Relaxed point defects in Al3GaAs4 (P-43m)

Each is one defect in a periodic cell, named by the atoms that it adds and removes. Nearby atoms may have rearranged, and its site needn't be the most stable one. Unless it was free, the lattice is the bulk crystal's, which may come from another functional.

Hf in place of one Al atom (Al17As24Ga6Hf, charge -1, atomic moments summing to 0.9 μB), relaxed in r2SCAN+rVV10:
48
Lattice="-5.6614 -5.6614 5.6614 -5.6614 5.6614 5.6614 -5.6614 0 -11.3227" pbc="T T T"
As -9.914 -1.446 -7.059
As -7.166 1.294 -6.979
Al -8.464 -2.835 -5.671
Al -8.504 2.847 -5.662
Ga -5.652 -0.066 -5.617
As -9.84 -4.302 -4.313
As -7.08 -1.453 -4.201
As -9.904 1.423 -4.246
As -4.239 1.41 -4.243
As -12.736 4.244 -4.244
Hf -11.367 -2.853 -2.808
Al -5.656 -2.831 -2.785
Al -8.483 0.009 -2.837
Al -2.831 -0.001 -2.829
Al -11.319 2.823 -2.836
As -9.844 -1.36 -1.35
As -4.242 -1.406 -1.4
As -12.721 1.412 -1.429
As -7.069 1.434 -1.422
As -9.897 4.232 -1.418
Al -8.465 -2.831 0.027
Ga -11.302 0.031 0.031
Ga -5.667 0.012 0
Al -8.483 2.835 0.004
As -12.732 -1.426 1.403
As -7.075 -1.403 1.441
As -4.237 1.413 1.407
As -7.071 4.262 1.403
As -9.901 1.464 1.452
Al -11.316 -2.825 2.821
Al -5.674 -2.83 2.841
Al -14.136 -0.027 2.826
Al -8.488 0.033 2.832
Al -2.863 -0.043 2.828
Al -5.658 2.837 2.792
As -7.085 -4.253 4.242
As -9.906 -1.402 4.223
As -7.07 1.461 4.211
As -12.745 1.406 4.256
Al -8.508 -2.834 5.634
Ga -5.66 0.033 5.625
Ga -5.646 5.623 5.627
Ga -11.309 0.016 5.662
Al -8.482 2.837 5.659
As -7.141 -1.338 6.997
As -9.914 1.451 7.077
Al -8.497 0.023 8.481
As -9.894 -1.436 9.863

Hf in place of one Al atom (Al17As24Ga6Hf, charge -3), loosely relaxed in r2SCAN+rVV10:
48
Lattice="-5.6614 -5.6614 5.6614 -5.6614 5.6614 5.6614 -5.6614 0 -11.3227" pbc="T T T"
Al -8.456 0.041 -8.478
As -6.998 1.516 -7.166
As -9.873 -1.347 -7.044
Ga -5.585 0.075 -5.757
Al -8.47 2.795 -5.675
Al -8.898 -2.439 -5.049
As -9.881 -4.56 -4.317
As -6.878 -1.342 -4.276
As -9.93 1.437 -4.264
Al -8.765 -0.416 -3.092
Hf -10.949 -2.647 -2.981
Al -2.784 -0.004 -2.856
Al -5.626 -2.782 -2.82
Al -14.102 0.079 -2.8
Al -11.372 2.761 -2.774
Al -5.661 2.759 -2.813
As -7.08 -4.227 -1.455
As -7.183 1.305 -1.544
As -4.212 -1.376 -1.412
As -9.879 4.196 -1.425
As -12.926 1.598 -1.275
As -9.864 -1.278 -1.099
Ga -5.683 0.06 -0.076
Ga -11.482 0.136 0.044
Al -8.464 2.772 -0.05
Al -8.405 -2.796 0.059
As -7.065 4.249 1.346
As -9.828 -4.234 1.41
As -12.698 -1.483 1.438
As -9.914 1.446 1.436
As -4.203 1.413 1.353
As -6.969 -1.39 1.451
Al -5.629 2.836 2.73
Al -14.106 -0.111 2.84
Al -8.496 -0.002 2.782
Al -5.576 -2.805 2.879
As -7.127 1.516 4.125
As -7.024 -4.252 4.236
As -9.884 -1.431 4.213
Ga -11.312 0.003 5.606
Ga -5.705 0.136 5.551
Ga -5.686 5.483 5.593
Al -8.433 -2.806 5.656
Al -8.511 2.833 5.658
As -7.072 -1.287 6.998
As -9.917 1.409 7.059
As -7.113 4.181 7.105
As -9.854 -1.482 9.811

Hf in place of one Al atom (Al17As24Ga6Hf, charge -2, atomic moments summing to 0.5 μB), loosely relaxed in r2SCAN+rVV10:
48
Lattice="-5.6614 -5.6614 5.6614 -5.6614 5.6614 5.6614 -5.6614 0 -11.3227" pbc="T T T"
Al -8.457 0.024 -8.489
As -7.008 1.496 -7.162
As -9.889 -1.347 -7.061
Ga -5.581 0.071 -5.75
Al -8.47 2.799 -5.674
Al -8.88 -2.435 -5.1
As -9.853 -4.558 -4.32
As -6.869 -1.353 -4.278
As -9.937 1.432 -4.27
As -12.755 4.194 -4.227
Al -8.759 -0.397 -3.107
Hf -10.948 -2.652 -2.992
Al -5.607 -2.79 -2.816
Al -2.788 -0.007 -2.848
Al -14.105 0.067 -2.8
Al -11.365 2.766 -2.777
Al -5.666 2.759 -2.812
As -7.08 -4.219 -1.452
As -7.193 1.315 -1.547
As -4.221 -1.373 -1.401
As -9.88 4.2 -1.422
As -12.905 1.572 -1.282
As -9.849 -1.287 -1.112
Ga -5.697 0.072 -0.073
Ga -11.452 0.135 0.047
Al -8.459 2.775 -0.045
Al -8.404 -2.807 0.077
As -9.837 -4.239 1.42
As -12.691 -1.479 1.418
As -9.9 1.443 1.44
As -4.216 1.412 1.363
As -7.063 4.249 1.352
As -6.985 -1.387 1.45
Al -5.636 2.839 2.741
Al -14.092 -0.117 2.841
Al -8.494 -0.001 2.798
Al -5.594 -2.807 2.869
As -7.13 1.517 4.142
As -7.037 -4.248 4.243
As -9.9 -1.426 4.216
As -4.2 4.187 4.162
Ga -11.314 0.02 5.62
Ga -5.711 0.12 5.553
Ga -5.681 5.502 5.588
Al -8.463 -2.804 5.65
Al -8.512 2.843 5.661
As -7.085 -1.297 6.993
As -9.911 1.418 7.07

Hf in place of one Al atom (Al17As24Ga6Hf, atomic moments summing to 0.6 μB), relaxed in r2SCAN+rVV10:
48
Lattice="-5.6614 -5.6614 5.6614 -5.6614 5.6614 5.6614 -5.6614 0 -11.3227" pbc="T T T"
As -7.14 1.307 -7.011
Al -8.493 -2.837 -5.678
Al -8.514 2.821 -5.66
Ga -5.668 -0.07 -5.622
As -9.871 -4.346 -4.324
As -4.253 1.399 -4.252
As -7.105 -1.455 -4.209
As -9.919 1.42 -4.247
Hf -11.336 -2.832 -2.833
Al -5.679 -2.841 -2.8
Al -8.478 0.031 -2.836
Al -2.84 -0.01 -2.841
Al -11.335 2.824 -2.838
As -4.253 -1.419 -1.421
As -12.751 1.419 -1.428
As -7.066 1.429 -1.42
As -9.913 4.22 -1.42
As -9.857 -1.331 -1.342
Al -8.489 -2.843 0.016
Ga -11.337 0.048 0.04
Ga -5.668 -0.011 -0.014
Al -8.499 2.821 -0.005
As -12.736 -1.438 1.4
As -7.083 -1.415 1.419
As -9.913 1.445 1.445
As -4.244 1.397 1.397
As -7.088 4.243 1.4
Al -11.32 -2.837 2.813
Al -5.685 -2.839 2.828
Al -14.146 -0.044 2.828
Al -8.5 0.001 2.822
Al -2.86 -0.046 2.814
Al -5.665 2.822 2.783
As -7.091 -4.262 4.233
As -9.919 -1.417 4.222
As -4.269 -1.44 4.241
As -12.763 1.398 4.245
As -7.089 1.444 4.202
As -4.238 4.206 4.192
Al -8.515 -2.844 5.629
Ga -11.337 -0.012 5.648
Ga -5.663 0.045 5.605
Al -8.506 2.821 5.648
Ga -5.673 5.595 5.603
As -7.143 -1.333 6.987
As -9.94 1.426 7.059
As -7.09 4.221 7.062
Al -8.527 0.03 8.478

Hf in place of one Al atom (Al35As48Ga12Hf, charge +1), relaxed in r2SCAN+rVV10:
96
Lattice="5.6614 11.3227 5.6614 5.6614 5.6614 -11.3227 -5.6614 11.3227 -5.6614" pbc="T T T"
As 1.419 15.562 -12.738
Ga -0.005 11.325 -11.322
Al 2.836 14.153 -11.315
Ga 0.031 16.941 -11.27
Al 2.863 19.798 -11.29
As 4.201 9.966 -9.965
As 1.414 12.747 -9.909
As -1.424 15.554 -9.891
As 4.245 15.572 -9.907
As 1.423 18.405 -9.89
As 7.077 18.405 -9.904
As 4.253 21.236 -9.899
Hf 5.665 8.479 -8.486
Al 2.802 11.349 -8.47
Al 0.008 14.156 -8.487
Al 5.661 14.164 -8.491
Al 2.839 16.978 -8.482
Al -0.001 19.814 -8.48
Al 5.661 19.811 -8.491
Al 2.829 22.637 -8.484
Al 5.663 25.468 -8.49
As 1.408 9.909 -7.077
As -1.411 12.741 -7.092
As 4.238 12.756 -7.082
As 1.415 15.571 -7.077
As 7.076 15.571 -7.076
As 4.243 18.407 -7.08
As 1.414 21.229 -7.074
As 7.068 21.235 -7.084
As 4.24 24.066 -7.081
As 4.181 7.009 -7.006
As 7.126 9.976 -7.014
Al -2.829 8.487 -5.659
Ga 0.002 11.333 -5.656
Al -2.796 14.176 -5.694
Al 2.827 14.163 -5.655
Al 8.484 14.15 -5.666
Ga 0.008 16.992 -5.663
Ga 5.656 16.985 -5.662
Al 2.832 19.815 -5.661
Al 8.46 19.798 -5.691
Al 2.795 8.514 -5.626
Ga 5.625 11.37 -5.614
As -1.402 9.897 -4.252
As -4.185 12.671 -4.315
As 1.405 7.077 -4.233
As 4.24 9.906 -4.233
As 1.423 12.742 -4.242
As 7.083 12.753 -4.225
As -1.407 15.569 -4.247
As 4.246 15.57 -4.244
As 9.902 15.559 -4.244
As 1.424 18.401 -4.245
As 7.074 18.405 -4.242
As 4.245 21.231 -4.246
Al -2.799 17.011 -2.852
Al 2.835 5.667 -2.83
Al 0.004 8.497 -2.826
Al -2.794 11.287 -2.813
Al 2.825 11.323 -2.819
Al 0.009 14.153 -2.831
Al 5.647 14.153 -2.822
Al 8.454 16.947 -2.847
Al 2.829 16.979 -2.83
Al 0.004 19.811 -2.845
Al 5.653 19.815 -2.829
Al 2.832 22.645 -2.837
As 1.416 4.246 -1.427
As -1.43 7.089 -1.431
As 4.24 7.082 -1.416
As 1.413 9.908 -1.413
As -1.414 12.745 -1.421
As 4.237 12.74 -1.415
As 1.416 15.568 -1.417
As 7.061 15.559 -1.407
As -1.411 18.413 -1.418
As 4.238 18.405 -1.422
As 1.426 21.215 -1.434
Ga 0.033 5.71 -0.043
Al 2.837 8.502 -0.001
Ga 0.003 11.324 0.004
Ga 5.662 11.327 0.001
Al 8.49 14.149 0
Al 2.827 14.151 0.001
Ga 0.004 16.984 -0.002
Ga 5.651 16.989 0.001
As 1.421 7.093 1.42
As 4.249 9.91 1.415
As 7.08 12.743 1.419
As 4.243 15.566 1.413
As 1.419 18.403 1.419
Al 2.824 11.314 2.822
Al 5.66 14.153 2.822
Al 2.829 16.975 2.825
As 4.236 12.743 4.23
Ga 5.63 11.275 5.612

Hf in place of one Al atom (Al17As24Ga6Hf, charge +1), relaxed in HSE06:
48
Lattice="-5.6614 -5.6614 5.6614 -5.6614 5.6614 5.6614 -5.6614 0 -11.3227" pbc="T T T"
As -7.14 1.336 -7.007
Al -8.461 -2.811 -5.685
Ga -5.619 -0.045 -5.617
Al -8.521 2.848 -5.634
As -9.847 -4.319 -4.309
As -7.075 -1.432 -4.224
As -9.909 1.418 -4.234
Hf -11.325 -2.819 -2.824
Al -8.447 0.04 -2.843
Al -2.828 -0.011 -2.832
Al -11.322 2.835 -2.831
As -4.238 -1.417 -1.414
As -12.736 1.422 -1.426
As -7.055 1.429 -1.41
As -9.898 4.23 -1.417
As -9.829 -1.34 -1.339
Al -8.45 -2.85 0.037
Ga -11.344 0.048 0.045
Ga -5.653 -0.007 -0.003
Al -8.481 2.827 0.001
As -9.895 -4.245 1.426
As -12.729 -1.429 1.417
As -7.067 -1.407 1.43
As -9.893 1.434 1.433
As -4.246 1.416 1.415
As -7.078 4.245 1.412
Al -11.311 -2.831 2.831
Al -5.67 -2.832 2.83
Al -8.49 -0.001 2.83
Al -2.86 -0.031 2.805
Al -11.311 2.829 2.85
Al -5.668 2.83 2.812
Al -14.121 -0.03 2.857
As -7.085 -4.245 4.235
As -9.911 -1.408 4.231
As -4.252 -1.431 4.245
As -12.732 1.415 4.248
As -7.086 1.435 4.227
As -4.243 4.23 4.225
Al -8.528 -2.85 5.626
Ga -5.635 0.048 5.612
Ga -5.698 5.619 5.616
Ga -11.323 -0.007 5.663
Al -8.498 2.827 5.66
As -7.148 -1.339 7
As -9.922 1.43 7.072
As -7.081 4.232 7.077
Al -8.531 0.039 8.503

Hf in place of one Al atom (Al17As24Ga6Hf, charge -1), relaxed in HSE06:
48
Lattice="-5.6614 -5.6614 5.6614 -5.6614 5.6614 5.6614 -5.6614 0 -11.3227" pbc="T T T"
As -7.215 1.244 -6.952
Al -8.497 -2.857 -5.634
Ga -5.625 -0.08 -5.622
Al -8.514 2.832 -5.646
As -9.911 -4.227 -4.19
As -7.086 -1.454 -4.212
As -9.916 1.427 -4.22
Al -5.678 2.826 -2.856
Hf -11.584 -2.823 -2.824
Al -8.484 -0.001 -2.832
Al -2.825 -0.01 -2.839
Al -11.351 2.817 -2.821
As -9.883 -1.447 -1.453
As -4.237 -1.425 -1.425
As -12.756 1.418 -1.401
As -7.077 1.421 -1.421
As -9.888 4.223 -1.443
Al -8.486 -2.83 -0.008
Ga -16.918 -0.013 0.004
Ga -11.281 -0.014 -0.021
Ga -5.654 -0.014 -0.017
Al -8.494 2.825 -0.003
As -9.899 -4.25 1.409
As -12.739 -1.429 1.395
As -7.086 -1.408 1.416
As -9.914 1.436 1.429
As -4.236 1.401 1.397
As -7.078 4.25 1.393
Al -5.697 -2.84 2.827
Al -2.863 -0.074 2.795
Al -14.132 -0.006 2.811
Al -8.498 0.01 2.814
Al -5.654 2.829 2.785
Al -11.325 2.818 2.853
As -7.077 -4.277 4.239
As -4.26 -1.467 4.243
As -9.923 -1.424 4.201
As -12.742 1.406 4.249
As -7.075 1.437 4.203
As -4.221 4.205 4.19
Al -8.511 -2.863 5.6
Ga -11.309 -0.004 5.646
Ga -5.623 0.046 5.605
Al -8.482 2.827 5.652
As -7.221 -1.271 6.917
As -9.93 1.444 7.069
As -7.074 4.224 7.06
Al -8.521 0.053 8.499

Hf in place of one Al atom (Al17As24Ga6Hf, atomic moments summing to 0.6 μB), loosely relaxed in HSE06:
48
Lattice="-5.6614 -5.6614 5.6614 -5.6614 5.6614 5.6614 -5.6614 0 -11.3227" pbc="T T T"
As -7.13 1.319 -7.006
Al -8.48 -2.834 -5.669
Ga -5.662 -0.059 -5.613
Al -8.503 2.828 -5.65
As -9.857 -4.337 -4.31
As -7.093 -1.454 -4.198
As -9.908 1.428 -4.235
As -4.235 1.407 -4.247
Hf -11.32 -2.814 -2.831
Al -5.666 -2.832 -2.784
Al -8.463 0.038 -2.828
Al -2.827 0.001 -2.83
Al -11.321 2.838 -2.831
As -7.093 -4.259 -1.406
As -4.238 -1.407 -1.408
As -12.735 1.429 -1.425
As -7.054 1.44 -1.412
As -9.899 4.231 -1.408
As -9.842 -1.32 -1.336
Al -8.475 -2.83 0.023
Ga -5.659 -0.001 0.001
Ga -11.325 0.053 0.047
Al -8.487 2.829 0.005
As -12.721 -1.437 1.412
As -7.075 -1.408 1.435
As -4.226 1.404 1.407
As -7.079 4.255 1.407
As -9.905 1.456 1.455
Al -11.303 -2.832 2.821
Al -5.677 -2.832 2.84
Al -14.133 -0.039 2.833
Al -8.49 0.013 2.831
Al -2.851 -0.041 2.828
Al -5.654 2.83 2.785
As -7.083 -4.251 4.248
As -9.904 -1.41 4.228
As -7.075 1.455 4.209
As -4.227 4.208 4.199
As -4.259 -1.439 4.251
Al -8.503 -2.829 5.642
Ga -5.654 0.05 5.615
Ga -5.656 5.605 5.613
Ga -11.318 -0.001 5.66
Al -8.493 2.83 5.657
As -7.133 -1.323 7.001
As -9.924 1.441 7.075
As -7.079 4.233 7.07
Al -8.517 0.036 8.488

Hf in place of one Al atom (Al17As24Ga6Hf, charge -3), loosely relaxed in HSE06:
48
Lattice="-5.6614 -5.6614 5.6614 -5.6614 5.6614 5.6614 -5.6614 0 -11.3227" pbc="T T T"
Al -8.443 0.054 -8.466
As -6.969 1.523 -7.171
As -9.869 -1.353 -7.054
Ga -5.584 0.068 -5.755
Al -8.457 2.79 -5.693
Al -8.931 -2.433 -5.039
As -9.876 -4.567 -4.311
As -6.896 -1.349 -4.276
As -9.916 1.445 -4.27
As -12.768 4.182 -4.202
Al -8.794 -0.428 -3.096
Hf -10.951 -2.651 -2.982
Al -2.794 0.003 -2.857
Al -5.624 -2.782 -2.824
Al -14.081 0.086 -2.8
Al -11.381 2.731 -2.771
Al -5.669 2.765 -2.799
As -7.197 1.3 -1.558
As -7.075 -4.227 -1.461
As -4.212 -1.377 -1.406
As -9.89 4.182 -1.437
As -12.951 1.615 -1.26
As -9.867 -1.283 -1.089
Ga -5.689 0.072 -0.08
Al -8.455 2.774 -0.06
Ga -11.489 0.146 0.029
Al -8.403 -2.802 0.056
As -9.843 -4.221 1.413
As -12.692 -1.486 1.425
As -6.971 -1.387 1.448
As -9.912 1.449 1.422
As -4.199 1.41 1.361
As -7.069 4.251 1.355
Al -5.625 2.838 2.734
Al -14.101 -0.118 2.841
Al -8.493 0.008 2.78
Al -5.584 -2.807 2.879
As -7.115 1.51 4.133
As -7.032 -4.255 4.235
As -9.879 -1.423 4.211
Ga -11.312 0.006 5.611
Ga -5.692 0.125 5.561
Ga -5.684 5.485 5.594
Al -8.436 -2.808 5.656
Al -8.5 2.833 5.663
As -7.073 -1.297 6.996
As -9.91 1.411 7.067
As -9.843 -1.472 9.805

Hf in place of one Al atom (Al17As24Ga6Hf, charge -2, atomic moments summing to 0.5 μB), loosely relaxed in HSE06:
48
Lattice="-5.6614 -5.6614 5.6614 -5.6614 5.6614 5.6614 -5.6614 0 -11.3227" pbc="T T T"
Al -8.443 0.036 -8.475
As -6.98 1.507 -7.168
As -9.887 -1.353 -7.074
Ga -5.585 0.064 -5.749
Al -8.458 2.799 -5.695
Al -8.911 -2.424 -5.091
As -9.845 -4.563 -4.318
As -6.886 -1.358 -4.275
As -9.92 1.444 -4.276
As -12.75 4.19 -4.208
Al -8.781 -0.401 -3.107
Hf -10.954 -2.655 -2.994
Al -5.608 -2.79 -2.818
Al -2.801 0.002 -2.849
Al -14.079 0.071 -2.797
Al -11.37 2.738 -2.771
Al -5.675 2.762 -2.796
As -7.206 1.308 -1.558
As -7.076 -4.224 -1.456
As -4.221 -1.375 -1.395
As -9.888 4.189 -1.432
As -12.931 1.598 -1.269
As -9.851 -1.293 -1.108
Ga -5.702 0.081 -0.075
Al -8.452 2.775 -0.054
Ga -11.459 0.144 0.026
Al -8.402 -2.811 0.072
As -9.853 -4.225 1.418
As -12.679 -1.483 1.405
As -6.989 -1.383 1.45
As -9.905 1.448 1.426
As -4.214 1.407 1.374
As -7.071 4.255 1.359
Al -5.637 2.841 2.743
Al -14.085 -0.128 2.839
Al -8.493 0.013 2.795
Al -5.602 -2.809 2.867
As -7.042 -4.254 4.243
As -9.893 -1.421 4.21
As -7.116 1.508 4.152
Al -8.469 -2.808 5.649
Ga -11.307 0.022 5.626
Ga -5.696 0.108 5.566
Ga -5.682 5.501 5.594
Al -8.502 2.841 5.666
As -7.087 -1.309 6.988
As -9.899 1.418 7.083
As -9.856 -1.463 9.814
